Relaxed point defects in AuNa3O2 (P42/mnm)

Each is one defect in a periodic cell, named by the atoms that it adds and removes. Nearby atoms may have rearranged, and its site needn't be the most stable one. Unless it was free, the lattice is the bulk crystal's, which may come from another functional.

One O vacancy (Au12Na36O23, charge +1, atomic moments summing to 0.6 μB), relaxed in r2SCAN:
71
Lattice="9.6529 0 0 0 9.6529 0 0 0 13.6978" pbc="T T T"
Au 1.76 1.52 0.006
O 0.254 2.903 0.004
Na 8.156 4.691 0.011
Na 4.954 7.972 0.014
Au 3.164 6.493 2.234
O 4.617 7.886 2.237
O 4.95 1.818 2.252
Au 6.424 3.199 2.269
Na 0.145 3.382 2.305
Na 3.333 3.369 2.322
O 7.804 4.651 2.283
O 1.815 5.01 2.26
Na 9.488 6.28 2.286
Na 6.279 9.53 2.279
Na 3.379 0.193 2.402
Na 6.309 6.336 2.436
O 6.633 9.49 4.544
O 2.99 0.167 4.604
Na 4.979 1.459 4.576
Na 8.147 1.502 4.616
Au 1.607 1.625 4.571
O 0.157 3.008 4.564
Na 8.205 4.67 4.583
Na 1.441 4.983 4.561
O 9.469 6.651 4.552
Au 8.013 8.032 4.55
Na 1.472 8.162 4.624
Na 4.663 8.212 4.587
O 4.988 1.826 6.842
Au 6.447 3.205 6.848
Na 3.321 3.326 6.842
O 1.816 4.995 6.838
Na 9.493 6.271 6.837
Au 3.199 6.45 6.846
Na 6.264 9.501 6.836
Na 3.381 0.15 6.859
Na 0.147 3.385 6.856
O 7.826 4.662 6.854
Na 6.329 6.33 6.856
O 4.66 7.826 6.855
O 2.987 0.165 9.11
Na 4.973 1.459 9.107
Na 8.145 1.503 9.079
Au 1.606 1.625 9.134
O 0.156 3.009 9.143
Na 8.198 4.673 9.127
Na 1.438 4.984 9.113
O 9.465 6.65 9.127
Au 8.01 8.032 9.133
Na 1.47 8.16 9.074
Na 4.66 8.209 9.127
O 6.63 9.492 9.132
Na 3.381 0.192 11.312
Na 6.307 6.333 11.291
O 4.951 1.819 11.424
Au 6.424 3.2 11.426
Na 0.148 3.379 11.402
Na 3.333 3.369 11.351
O 7.807 4.649 11.432
O 1.817 5.011 11.414
Na 9.489 6.276 11.393
Na 6.28 9.528 11.395
Au 3.166 6.492 11.466
O 4.618 7.886 11.484
Na 8.248 1.418 13.696
Na 5.16 1.573 13.683
Na 1.445 4.964 13.685
O 9.472 6.627 13.69
Au 8.037 8.025 13.692
Na 1.487 8.082 13.695
O 6.667 9.502 13.689

One Au vacancy (Au11Na36O24, charge -1), relaxed in r2SCAN:
71
Lattice="9.6529 0 0 0 9.6529 0 0 0 13.6978" pbc="T T T"
O 3.067 0.091 0.001
O 0.09 3.065 -0.001
Na 8.167 4.666 0.007
Na 4.667 8.165 0.007
Na 3.367 0.115 2.203
Na 3.26 3.259 2.163
Na 0.116 3.364 2.2
O 4.981 1.841 2.284
Au 6.422 3.24 2.328
O 7.806 4.699 2.341
O 1.842 4.98 2.283
Na 6.342 6.34 2.309
Na 9.523 6.252 2.259
Au 3.241 6.42 2.328
O 4.701 7.805 2.341
Na 6.254 9.522 2.259
Na 4.956 1.461 4.543
Na 8.124 1.545 4.493
Na 1.461 4.954 4.542
Na 1.547 8.122 4.492
O 3.003 0.163 4.561
Au 1.613 1.611 4.56
O 0.163 3.001 4.561
Na 8.218 4.69 4.577
O 9.507 6.663 4.56
Au 8.052 8.05 4.565
Na 4.691 8.218 4.578
O 6.665 9.505 4.561
O 4.989 1.834 6.839
Au 6.446 3.217 6.845
Na 3.321 3.321 6.844
O 1.834 4.989 6.838
Na 9.531 6.287 6.836
Au 3.215 6.448 6.846
Na 6.286 9.532 6.837
Na 3.374 0.148 6.855
Na 0.147 3.375 6.853
O 7.833 4.672 6.855
Na 6.333 6.334 6.851
O 4.671 7.834 6.857
O 3.002 0.164 9.141
Na 4.959 1.452 9.136
Au 1.613 1.613 9.14
O 0.162 3.002 9.138
Na 8.214 4.692 9.136
Na 1.451 4.959 9.134
O 9.504 6.665 9.121
Au 8.047 8.049 9.117
Na 4.692 8.215 9.138
O 6.663 9.505 9.122
Na 8.124 1.543 9.197
Na 1.543 8.125 9.198
O 4.981 1.841 11.391
Au 6.422 3.242 11.365
O 7.806 4.701 11.37
O 1.841 4.982 11.389
Na 6.343 6.344 11.412
Na 9.522 6.255 11.431
Au 3.241 6.423 11.365
O 4.701 7.806 11.371
Na 6.253 9.523 11.432
Na 3.362 0.118 11.496
Na 3.266 3.267 11.482
Na 0.116 3.364 11.495
Na 4.932 1.388 13.685
Na 8.313 1.449 13.694
Na 1.386 4.932 13.684
O 9.51 6.679 13.695
Au 8.051 8.049 13.694
Na 1.456 8.307 13.696
O 6.679 9.508 13.695

One interstitial O atom (Au12Na36O25, charge -2), relaxed in r2SCAN:
73
Lattice="9.6529 0 0 0 9.6529 0 0 0 13.6978" pbc="T T T"
O 2.998 0.181 0.008
Au 1.591 1.611 0.008
O 0.15 3.007 0.003
Na 8.094 4.621 0.002
O 4.948 4.715 0.004
Na 1.504 8.146 -0.001
Na 4.631 8.205 0.006
Na 3.71 3.692 1.651
Na 5.956 5.941 1.677
Na 3.384 0.221 2.296
O 5.018 1.792 2.299
Na 0.21 3.382 2.292
O 7.856 4.63 2.307
O 1.801 5.015 2.275
Na 9.427 6.265 2.273
Au 3.117 6.532 2.33
O 4.636 7.85 2.289
Na 6.273 9.44 2.278
Au 6.539 3.108 2.353
Na 4.947 1.471 4.547
Na 8.112 1.541 4.476
Na 8.183 4.707 4.546
Na 1.479 4.934 4.537
Na 1.546 8.106 4.489
Na 4.718 8.175 4.54
O 3.001 0.143 4.6
Au 1.598 1.586 4.616
O 0.158 2.99 4.598
O 9.509 6.651 4.581
Au 8.065 8.051 4.603
O 6.663 9.493 4.586
O 4.972 1.836 6.847
Au 6.424 3.228 6.848
Na 3.268 3.266 6.848
O 7.817 4.681 6.849
O 1.839 4.97 6.846
Na 9.547 6.273 6.837
Au 3.231 6.421 6.848
O 4.682 7.813 6.849
Na 6.275 9.544 6.839
Na 3.378 0.106 6.858
Na 0.109 3.375 6.855
Na 6.387 6.385 6.851
O 2.999 0.145 9.112
Au 1.597 1.587 9.085
O 0.157 2.991 9.107
O 9.507 6.652 9.095
Au 8.063 8.055 9.077
O 6.66 9.497 9.095
Na 4.94 1.473 9.152
Na 8.11 1.543 9.214
Na 8.181 4.706 9.151
Na 1.476 4.935 9.157
Na 1.542 8.109 9.208
Na 4.714 8.177 9.156
Au 6.542 3.11 11.341
Na 3.383 0.225 11.422
O 5.018 1.796 11.393
Na 0.209 3.378 11.415
O 7.856 4.634 11.394
O 1.801 5.016 11.409
Na 9.425 6.266 11.4
Au 3.115 6.537 11.366
O 4.634 7.851 11.415
Na 6.268 9.441 11.399
Na 3.716 3.7 12.042
Na 5.957 5.944 12.047
Na 5.03 1.538 13.691
Na 8.123 1.523 13.696
Na 1.438 5.011 13.686
O 9.469 6.649 13.688
Au 8.032 8.049 13.691
O 6.64 9.495 13.689

One interstitial O atom (Au12Na36O25, charge -1, atomic moments summing to 0.8 μB), relaxed in r2SCAN:
73
Lattice="9.6529 0 0 0 9.6529 0 0 0 13.6978" pbc="T T T"
O 3.001 0.174 0.002
Na 8.141 1.51 0
Au 1.614 1.617 -0.001
O 0.166 3.001 0.003
Na 8.217 4.635 0.011
O 4.841 4.817 0
Na 1.512 8.138 0
Na 4.641 8.244 0.012
Na 3.614 3.612 1.783
Na 6.04 6.036 1.794
Na 3.376 0.206 2.297
O 5.011 1.81 2.265
Au 6.513 3.138 2.299
Na 0.205 3.374 2.299
O 7.841 4.642 2.278
O 1.811 5.007 2.261
Na 9.448 6.279 2.29
Au 3.138 6.511 2.295
O 4.643 7.837 2.272
Na 6.279 9.444 2.289
Na 4.943 1.464 4.542
Na 8.149 1.505 4.544
Na 8.189 4.713 4.546
Na 1.475 4.939 4.543
Na 1.516 8.139 4.54
Na 4.715 8.177 4.545
O 2.999 0.153 4.582
Au 1.603 1.598 4.606
O 0.16 2.995 4.585
O 9.503 6.654 4.574
Au 8.057 8.05 4.597
O 6.659 9.493 4.573
O 4.976 1.832 6.844
Au 6.434 3.215 6.847
Na 3.275 3.273 6.846
O 1.836 4.973 6.847
Na 9.541 6.27 6.839
Au 3.222 6.428 6.848
Na 6.267 9.531 6.838
Na 3.379 0.108 6.854
Na 0.117 3.384 6.858
O 7.817 4.673 6.85
Na 6.379 6.377 6.852
O 4.677 7.813 6.85
O 2.995 0.147 9.121
Na 4.936 1.458 9.146
Au 1.598 1.592 9.097
O 0.158 2.992 9.123
O 9.497 6.651 9.112
Au 8.053 8.047 9.091
O 6.655 9.49 9.11
Na 8.145 1.503 9.151
Na 8.184 4.706 9.154
Na 1.474 4.937 9.152
Na 1.506 8.139 9.153
Na 4.709 8.173 9.155
Na 3.375 0.207 11.405
O 5.011 1.812 11.417
Au 6.516 3.136 11.395
Na 0.209 3.373 11.406
O 7.843 4.64 11.431
O 1.815 5.008 11.427
Na 9.446 6.275 11.397
Au 3.139 6.514 11.403
O 4.643 7.84 11.437
Na 6.277 9.446 11.397
Na 3.62 3.614 11.906
Na 6.04 6.037 11.911
Na 5.014 1.431 13.687
Na 1.401 5.006 13.688
O 9.476 6.648 13.692
Au 8.033 8.038 13.689
O 6.647 9.485 13.692

One interstitial Na atom (Au12Na37O24, charge +1), relaxed in r2SCAN:
73
Lattice="9.6529 0 0 0 9.6529 0 0 0 13.6978" pbc="T T T"
O 2.996 0.146 0.005
Au 1.62 1.612 0.006
O 0.155 2.987 0.002
Na 8.248 4.703 0.01
Na 4.833 4.819 -0.001
Na 1.507 8.143 -0.001
Na 4.71 8.237 0.012
O 4.951 1.856 2.246
Au 6.37 3.276 2.211
O 1.86 4.948 2.247
Au 3.282 6.363 2.209
Na 3.372 0.101 2.28
Na 0.1 3.37 2.278
O 7.788 4.694 2.265
Na 9.546 6.272 2.267
O 4.696 7.785 2.268
Na 6.279 9.544 2.266
Na 3.162 3.161 2.463
Na 6.486 6.483 2.479
O 9.491 6.648 4.543
O 6.651 9.488 4.544
O 3.001 0.16 4.557
Na 4.978 1.447 4.557
Na 8.164 1.487 4.63
Au 1.609 1.607 4.573
O 0.161 2.999 4.557
Na 8.205 4.672 4.576
Na 1.448 4.976 4.557
Au 8.046 8.042 4.564
Na 1.493 8.158 4.629
Na 4.674 8.204 4.576
O 4.993 1.82 6.838
Au 6.454 3.198 6.846
Na 3.33 3.328 6.839
O 1.822 4.991 6.838
Na 9.5 6.267 6.838
Au 3.201 6.451 6.848
Na 6.269 9.498 6.839
Na 3.384 0.152 6.856
Na 0.153 3.382 6.856
O 7.831 4.659 6.856
Na 6.324 6.323 6.856
O 4.66 7.83 6.857
Na 4.979 1.446 9.12
Na 8.16 1.492 9.064
Au 1.609 1.608 9.129
O 0.161 3.002 9.15
Na 8.204 4.675 9.138
Na 1.446 4.977 9.12
O 9.491 6.651 9.138
Au 8.044 8.044 9.123
Na 1.491 8.162 9.064
Na 4.676 8.204 9.138
O 6.651 9.491 9.139
O 3.002 0.162 9.152
Na 3.166 3.165 11.221
Na 6.495 6.493 11.231
Na 3.376 0.102 11.43
O 4.954 1.861 11.433
Na 0.104 3.375 11.428
O 7.791 4.699 11.449
O 1.864 4.954 11.43
Na 9.552 6.279 11.417
O 4.704 7.791 11.449
Na 6.283 9.552 11.417
Au 6.368 3.285 11.483
Au 3.286 6.367 11.487
Na 4.946 1.398 13.687
Na 8.147 1.502 13.696
Na 1.407 4.938 13.686
O 9.503 6.652 13.693
Au 8.036 8.027 13.694
O 6.661 9.492 13.693

One interstitial Au atom (Au13Na36O24, charge +1), relaxed in r2SCAN:
73
Lattice="9.6529 0 0 0 9.6529 0 0 0 13.6978" pbc="T T T"
O 2.986 0.142 0.001
Na 8.117 1.532 0.001
Au 1.592 1.591 0.001
O 0.143 2.984 0.001
Na 8.209 4.727 0.011
Au 4.829 4.823 -0.001
Na 4.728 8.206 0.006
Au 6.301 3.349 2.097
Au 3.36 6.29 2.095
O 4.961 1.858 2.237
O 1.867 4.953 2.236
O 4.695 7.784 2.248
Na 3.37 0.102 2.269
Na 3.183 3.173 2.258
Na 0.103 3.365 2.271
O 7.792 4.688 2.253
Na 9.554 6.279 2.263
Na 6.475 6.465 2.274
Na 6.284 9.546 2.262
O 3.003 0.159 4.545
Na 4.969 1.46 4.548
O 0.164 3 4.547
Na 1.465 4.964 4.548
O 9.492 6.645 4.536
Au 8.035 8.032 4.546
O 6.649 9.488 4.535
Na 8.194 1.456 4.646
Au 1.62 1.616 4.562
Na 8.195 4.674 4.558
Na 4.68 8.189 4.555
Na 1.464 8.186 4.663
O 4.99 1.819 6.842
Au 6.449 3.201 6.847
Na 3.329 3.33 6.843
O 1.822 4.997 6.843
Na 9.498 6.263 6.839
Au 3.195 6.457 6.848
Na 6.26 9.497 6.838
Na 3.388 0.153 6.857
Na 0.155 3.391 6.857
O 7.832 4.659 6.854
Na 6.321 6.321 6.852
O 4.654 7.829 6.852
Na 8.198 1.454 9.038
Na 1.466 8.185 9.046
Na 4.976 1.457 9.137
Au 1.617 1.617 9.147
Na 8.191 4.682 9.15
Na 1.459 4.973 9.139
Au 8.033 8.032 9.132
Na 4.687 8.187 9.149
O 6.651 9.49 9.147
O 3.005 0.161 9.161
O 0.162 3.003 9.159
O 9.489 6.649 9.15
Na 3.37 0.098 11.433
O 4.959 1.862 11.445
Na 3.181 3.179 11.419
Na 0.101 3.367 11.433
O 1.864 4.958 11.444
Na 9.549 6.281 11.427
Na 6.473 6.47 11.441
Na 6.283 9.548 11.424
O 7.789 4.692 11.462
O 4.694 7.787 11.458
Au 6.296 3.355 11.605
Au 3.354 6.297 11.593
Na 4.923 1.443 13.688
Na 1.445 4.919 13.687
O 9.509 6.665 13.696
Na 1.537 8.113 13.695
Au 8.06 8.058 13.695
O 6.665 9.507 13.693

O in place of one Na atom (Au12Na35O25, charge -1), loosely relaxed in r2SCAN:
72
Lattice="9.6529 0 0 0 9.6529 0 0 0 13.6978" pbc="T T T"
Na 8.072 4.438 -0.001
Na 3.332 0.136 2.239
Na 3.325 3.273 2.216
Na 6.329 6.327 2.223
Na 0.016 6.414 2.159
O 5.013 1.833 2.324
Au 6.464 3.215 2.343
Na 0.152 3.425 2.259
O 7.837 4.676 2.303
O 1.862 4.944 2.308
O 4.664 7.831 2.299
Na 6.212 9.514 2.26
Au 3.256 6.394 2.364
Na 8.116 1.553 4.505
Na 8.233 4.738 4.536
Na 1.461 4.97 4.546
O 9.525 6.688 4.528
Na 1.554 8.15 4.507
Na 4.693 8.208 4.548
O 3.007 0.181 4.566
Na 4.967 1.449 4.557
Au 1.613 1.63 4.573
O 0.157 3.011 4.566
Au 8.062 8.061 4.558
O 6.665 9.5 4.554
Na 3.38 0.158 6.843
O 5.005 1.852 6.837
Au 6.456 3.243 6.837
Na 3.322 3.328 6.832
Na 0.132 3.386 6.838
O 7.838 4.703 6.841
O 1.83 5.001 6.834
Na 9.535 6.315 6.832
Na 6.343 6.365 6.849
Au 3.214 6.46 6.837
O 4.671 7.848 6.839
Na 6.292 9.533 6.828
O 3.002 0.174 9.121
Na 4.968 1.441 9.11
Au 1.611 1.621 9.111
O 0.156 3.003 9.109
Na 8.228 4.73 9.144
Na 1.459 4.967 9.118
O 9.522 6.676 9.139
Au 8.053 8.043 9.121
Na 4.689 8.212 9.131
O 6.666 9.491 9.106
Na 8.121 1.54 9.173
Na 1.553 8.135 9.19
O 5.013 1.829 11.344
Au 6.468 3.207 11.344
Au 3.263 6.385 11.32
Na 3.326 0.12 11.448
Na 3.322 3.272 11.437
Na 0.153 3.428 11.414
O 7.835 4.672 11.387
O 1.864 4.945 11.361
O 4.66 7.824 11.387
Na 6.214 9.511 11.397
Na 6.331 6.329 11.479
Na 0.001 6.385 11.499
O 3.165 0.407 13.692
Na 8.423 1.248 13.692
Na 5.079 1.563 13.683
Au 1.706 1.724 13.69
O 0.139 3.013 13.687
Na 1.526 5.041 13.685
O 9.017 6.44 13.682
O 0.692 7.18 13.672
Au 7.711 7.958 13.68
Na 4.43 8.206 13.692
O 6.612 9.582 13.678

O in place of one Na atom (Au12Na35O25, charge -3), loosely relaxed in r2SCAN:
72
Lattice="9.6529 0 0 0 9.6529 0 0 0 13.6978" pbc="T T T"
O 2.961 0.104 0.007
Au 1.656 1.644 0.007
Na 8.024 4.307 0.001
O 9.481 6.627 0.002
Au 7.98 7.979 0.006
Na 4.598 8.219 0.01
Na 1.34 8.261 -0.001
O 6.563 9.361 0.004
Na 3.736 3.606 1.611
Na 6.035 5.903 1.619
Na 3.441 0.199 2.248
Na 0.227 3.32 2.247
O 5.038 1.77 2.341
O 1.854 4.975 2.291
Na 9.444 6.2 2.256
Au 3.174 6.483 2.349
O 4.69 7.797 2.299
Na 6.329 9.436 2.253
O 7.882 4.606 2.36
Au 6.532 3.115 2.476
Na 8.15 1.503 4.423
Na 1.601 8.054 4.437
Na 1.513 4.873 4.531
Na 4.779 8.14 4.53
O 3.045 0.085 4.604
Na 4.981 1.425 4.551
Au 1.646 1.531 4.633
O 0.205 2.932 4.598
Na 8.233 4.668 4.57
O 9.566 6.611 4.593
Au 8.121 8.011 4.621
O 6.72 9.451 4.596
O 5.023 1.783 6.843
Na 3.326 3.217 6.85
Au 6.478 3.175 6.845
O 1.895 4.917 6.848
Na 9.608 6.229 6.841
Au 3.283 6.368 6.844
O 4.735 7.758 6.848
Na 6.333 9.495 6.842
Na 3.424 0.045 6.861
Na 0.157 3.318 6.851
O 7.87 4.631 6.854
Na 6.435 6.328 6.851
O 3.043 0.088 9.111
Na 4.984 1.421 9.135
Au 1.648 1.536 9.075
O 0.205 2.935 9.098
Na 8.233 4.671 9.14
O 9.568 6.61 9.096
Au 8.123 8.011 9.062
O 6.72 9.449 9.096
Na 1.516 4.877 9.167
Na 4.776 8.143 9.168
Na 8.149 1.503 9.272
Na 1.6 8.054 9.264
Au 6.539 3.117 11.218
O 5.041 1.773 11.345
O 7.885 4.612 11.345
Au 3.174 6.487 11.35
Na 0.226 3.325 11.443
O 1.853 4.976 11.399
Na 9.445 6.208 11.444
O 4.691 7.797 11.409
Na 6.328 9.439 11.45
Na 3.449 0.198 11.467
Na 3.744 3.612 12.068
Na 6.037 5.904 12.089
Na 5.454 1.717 13.696
O 0.315 3.101 13.694
O 5.185 4.451 13.694
Na 1.446 5.058 13.69

O in place of one Au atom (Au11Na36O25, charge -1), loosely relaxed in r2SCAN:
72
Lattice="9.6529 0 0 0 9.6529 0 0 0 13.6978" pbc="T T T"
O 3.169 0.114 0.008
O 9.574 3.38 0.001
Na 8.04 4.878 0.004
Na 4.728 8.155 0.002
Na 1.523 8.362 -0.001
Na 2.949 2.947 1.733
Na 3.402 0.063 2.223
Na 0.117 3.408 2.24
O 4.94 1.864 2.271
Au 6.403 3.231 2.308
O 7.81 4.689 2.327
O 1.864 4.934 2.27
Na 9.552 6.258 2.26
Au 3.242 6.388 2.316
O 4.711 7.775 2.334
Na 6.26 9.533 2.255
Na 6.319 6.297 2.459
Na 4.926 1.485 4.53
Na 8.115 1.519 4.507
O 0.163 2.963 4.548
Na 1.529 4.881 4.536
Na 1.558 8.087 4.492
O 3.006 0.129 4.568
Au 1.605 1.565 4.572
Na 8.249 4.666 4.573
O 9.522 6.631 4.562
Au 8.059 8.016 4.567
Na 4.699 8.211 4.575
O 6.671 9.474 4.553
O 4.998 1.798 6.846
Au 6.46 3.18 6.845
Na 3.336 3.279 6.84
O 7.848 4.636 6.85
O 1.854 4.938 6.847
Na 9.562 6.241 6.834
Na 6.379 6.331 6.85
Au 3.232 6.405 6.846
Na 6.288 9.505 6.838
Na 3.379 0.104 6.854
Na 0.155 3.328 6.854
O 4.687 7.792 6.85
O 3.01 0.13 9.139
Au 1.61 1.57 9.131
Na 8.25 4.673 9.127
O 9.523 6.635 9.115
Au 8.056 8.018 9.117
Na 4.701 8.208 9.127
O 6.67 9.479 9.133
Na 4.926 1.484 9.166
Na 8.116 1.524 9.182
O 0.166 2.968 9.153
Na 1.526 4.89 9.163
Na 1.558 8.092 9.194
Na 6.316 6.303 11.251
O 4.941 1.867 11.419
Au 6.403 3.237 11.384
O 7.808 4.697 11.374
O 1.859 4.943 11.415
Na 9.549 6.267 11.425
Au 3.243 6.394 11.375
O 4.711 7.784 11.369
Na 6.264 9.536 11.44
Na 3.399 0.074 11.493
Na 0.112 3.413 11.462
Na 2.956 2.967 11.931
Na 5.039 1.396 13.692
Na 8.509 1.456 13.692
O 1.211 2.544 13.683
Na 1.446 5.056 13.689
O 9.558 6.735 13.694
Au 8.125 8.121 13.694
O 6.786 9.599 13.695

Na in place of one O atom (Au12Na37O23, charge +1), relaxed in r2SCAN:
72
Lattice="9.6529 0 0 0 9.6529 0 0 0 13.6978" pbc="T T T"
Na 8.422 1.384 0.005
Na 4.517 8.914 0.002
O 4.676 7.833 2.009
Na 3.189 3.307 2.245
Na 0.088 3.402 2.25
Au 3.175 6.479 2.171
O 4.918 1.876 2.268
Au 6.346 3.302 2.299
O 7.728 4.747 2.293
O 1.78 5.06 2.282
Na 9.443 6.315 2.267
Na 6.274 9.599 2.262
Na 3.289 0.24 2.357
Na 6.367 6.464 2.702
O 0.121 3.018 4.54
O 6.579 9.51 4.539
O 2.95 0.169 4.577
Na 4.922 1.503 4.562
Na 8.092 1.532 4.597
Au 1.567 1.634 4.563
Na 8.191 4.676 4.581
Na 1.399 5.003 4.554
O 9.422 6.684 4.56
Au 7.974 8.068 4.579
Na 1.402 8.205 4.617
Na 4.6 8.254 4.563
Na 3.33 0.177 6.848
O 4.936 1.85 6.835
Au 6.403 3.219 6.842
Na 0.114 3.386 6.845
Na 3.279 3.359 6.835
O 7.787 4.671 6.845
O 1.772 5.015 6.832
Na 9.451 6.281 6.834
Au 3.152 6.474 6.839
O 4.621 7.844 6.845
Na 6.21 9.528 6.835
Na 6.278 6.332 6.857
O 2.951 0.164 9.112
Na 4.922 1.5 9.108
Na 8.102 1.514 9.089
Au 1.568 1.628 9.13
O 0.123 3.015 9.146
Na 8.194 4.673 9.107
Na 1.406 4.997 9.112
O 9.426 6.679 9.11
Au 7.971 8.059 9.105
Na 1.404 8.201 9.073
Na 4.604 8.251 9.128
O 6.579 9.506 9.139
Na 6.372 6.463 11.002
Na 3.303 0.232 11.328
O 4.924 1.871 11.401
Na 3.195 3.304 11.421
Au 6.351 3.3 11.38
Na 0.09 3.396 11.438
O 7.735 4.744 11.393
O 1.788 5.06 11.385
Na 9.449 6.311 11.4
Na 6.281 9.603 11.421
Au 3.182 6.477 11.517
O 4.68 7.834 11.691
O 6.658 0.006 13.693
Au 1.811 1.397 13.695
Na 5.235 1.861 13.682
O 0.236 3.008 13.693
Na 8.186 4.669 13.691
Na 1.379 4.981 13.68
Na 5.21 6.444 13.695
O 9.367 6.68 13.683
Au 7.942 8.092 13.692
Na 1.373 8.167 13.685

Na in place of one O atom (Au12Na37O23, charge +3), relaxed in r2SCAN:
72
Lattice="9.6529 0 0 0 9.6529 0 0 0 13.6978" pbc="T T T"
Au 1.852 1.751 0.011
Na 8.164 4.766 0.004
O 4.887 1.903 2.22
Au 6.301 3.33 2.188
O 1.828 5.037 2.232
Au 3.205 6.489 2.163
O 4.612 7.926 2.2
Na 0.086 3.438 2.289
O 7.719 4.722 2.255
Na 9.486 6.346 2.269
Na 6.274 9.611 2.268
Na 3.346 0.213 2.376
Na 6.37 6.502 2.531
Na 3.159 3.283 2.576
O 9.417 6.723 4.538
Au 7.974 8.104 4.542
O 6.595 9.553 4.539
O 2.953 0.248 4.579
Na 4.955 1.522 4.568
Au 1.57 1.696 4.575
O 0.129 3.081 4.557
Na 8.154 4.729 4.572
Na 1.395 5.078 4.554
Na 4.615 8.272 4.566
Na 8.151 1.531 4.665
Na 1.398 8.267 4.662
Na 3.339 0.243 6.843
O 4.968 1.901 6.835
Au 6.41 3.275 6.844
Na 3.302 3.424 6.84
O 1.779 5.09 6.837
Na 9.436 6.34 6.831
Na 6.265 6.38 6.85
Au 3.148 6.537 6.841
O 4.602 7.901 6.845
Na 6.221 9.557 6.833
Na 0.12 3.468 6.852
O 7.781 4.719 6.852
Na 8.149 1.546 9.011
Na 1.403 8.267 9.017
O 2.955 0.251 9.105
Na 4.955 1.528 9.106
Au 1.572 1.699 9.12
O 0.131 3.085 9.144
Na 8.154 4.732 9.13
Na 1.396 5.078 9.117
O 9.418 6.726 9.13
Au 7.979 8.11 9.123
Na 4.618 8.283 9.123
O 6.602 9.56 9.126
Na 3.168 3.3 11.099
Na 6.371 6.512 11.17
Na 3.343 0.229 11.315
O 4.89 1.911 11.45
Na 0.088 3.441 11.411
O 7.723 4.731 11.447
O 1.832 5.049 11.438
Na 9.49 6.352 11.399
Na 6.277 9.617 11.397
Au 6.303 3.337 11.498
Au 3.206 6.499 11.518
O 4.609 7.937 11.481
Na 5.133 1.539 13.679
Na 8.267 1.455 13.692
O 0.22 2.973 13.694
Na 4.594 4.724 13.695
Na 1.357 5.022 13.681
O 9.457 6.696 13.686
Na 4.975 8.091 13.689
Au 8.024 8.083 13.687
Na 1.46 8.163 13.696
O 6.672 9.573 13.683

Na in place of one O atom (Au12Na37O23, charge -1), relaxed in r2SCAN:
72
Lattice="9.6529 0 0 0 9.6529 0 0 0 13.6978" pbc="T T T"
Na 3.307 3.285 2.108
Na 0.072 0.03 2.201
Na 0.15 3.38 2.204
O 1.861 5.002 2.23
Na 9.551 6.279 2.233
Au 3.216 6.483 2.226
O 4.685 7.875 2.223
Na 3.381 0.161 2.305
O 5.005 1.814 2.255
Au 6.473 3.2 2.263
O 7.835 4.681 2.273
Na 6.33 6.328 2.336
Na 6.313 9.541 2.258
Na 4.982 1.466 4.536
Au 1.642 1.614 4.544
O 0.193 3.017 4.534
Na 8.247 4.689 4.533
Na 1.496 4.956 4.502
Au 8.07 8.039 4.523
Na 4.717 8.212 4.532
O 3.046 0.16 4.583
Na 8.14 1.552 4.592
O 9.522 6.634 4.55
Na 1.561 8.118 4.563
O 6.667 9.498 4.554
Na 3.343 3.303 6.742
Na 3.418 0.145 6.819
O 5.029 1.828 6.826
Au 6.489 3.206 6.823
Na 0.196 3.382 6.808
O 7.87 4.663 6.824
O 1.869 4.989 6.811
Na 6.39 6.346 6.768
Na 9.552 6.271 6.812
Au 3.25 6.445 6.822
O 4.708 7.824 6.829
Na 6.308 9.505 6.821
O 3.032 0.16 9.072
Na 4.985 1.472 9.098
Na 8.169 1.52 9.096
Au 1.639 1.614 9.068
O 0.189 3.003 9.089
Na 8.251 4.685 9.09
Na 1.499 4.955 9.097
O 9.531 6.661 9.081
Au 8.07 8.041 9.085
Na 1.545 8.148 9.112
Na 4.714 8.216 9.1
O 6.683 9.497 9.1
Na 3.374 0.211 11.34
Au 6.481 3.205 11.335
O 7.84 4.682 11.334
O 5.027 1.814 11.368
Na 0.197 3.371 11.396
O 1.865 5.007 11.355
Na 6.33 6.335 11.363
Na 9.515 6.266 11.364
Au 3.215 6.482 11.386
O 4.658 7.886 11.405
Na 6.309 9.52 11.377
Na 3.319 3.282 11.551
Na 8.214 1.51 13.548
O 0.154 3.029 13.637
Na 1.441 4.929 13.649
O 9.491 6.633 13.625
Na 1.522 8.11 13.585
O 6.66 9.52 13.644
Au 1.755 1.419 13.692
Na 5.06 1.541 13.668
Na 8.193 4.68 13.658
Na 4.903 8.041 13.664
Au 8.045 8.038 13.66
